Relaxed crystal structures

Ti3NbC (C2/m), relaxed in r2SCAN:
{"group": "C2/m", "cell": {"a": 9.884, "b": 4.392, "c": 7.4, "beta": 111.72}, "sites": [["Ti", "4i", 0.0994, 0, 0.2025], ["Ti", "4i", 0.1453, 0, 0.6598], ["Ti", "4i", 0.3568, 0, 0.0701], ["Nb", "4i", 0.383, 0, 0.5412], ["C", "4i", 0.1292, 0, 0.9361]]}

Ti3CAs (Cmcm), relaxed in r2SCAN:
{"group": "Cmcm", "cell": {"a": 3.271, "b": 10.303, "c": 8.122}, "sites": [["Ti", "4c", 0, 0.0543, 0.25], ["Ti", "8f", 0, 0.3709, 0.0522], ["C", "4a", 0, 0, 0], ["As", "4c", 0, 0.747, 0.25]]}

Sc3ZnC (Imma), relaxed in r2SCAN:
{"group": "Imma", "cell": {"a": 6.383, "b": 8.871, "c": 6.32}, "sites": [["Sc", "4e", 0, 0.25, 0.0655], ["Sc", "8g", 0.25, 0.5327, 0.25], ["Zn", "4e", 0, 0.25, 0.5065], ["C", "4a", 0, 0, 0]]}

Th3MgC (Pm-3m), relaxed in r2SCAN:
{"group": "Pm-3m", "cell": {"a": 5.124}, "sites": [["Th", "3c", 0, 0.5, 0.5], ["Mg", "1a", 0, 0, 0], ["C", "1b", 0.5, 0.5, 0.5]]}

Ti3GaC (Cmcm), relaxed in r2SCAN:
{"group": "Cmcm", "cell": {"a": 3.132, "b": 10.676, "c": 8.406}, "sites": [["Ti", "4c", 0, 0.0394, 0.25], ["Ti", "8f", 0, 0.3723, 0.0406], ["Ga", "4c", 0, 0.7489, 0.25], ["C", "4a", 0, 0, 0]]}

ThC (Fm-3m), no spin, relaxed in r2SCAN:
{"group": "Fm-3m", "cell": {"a": 5.364}, "sites": [["Th", "4a", 0, 0, 0], ["C", "4b", 0.5, 0.5, 0.5]]}
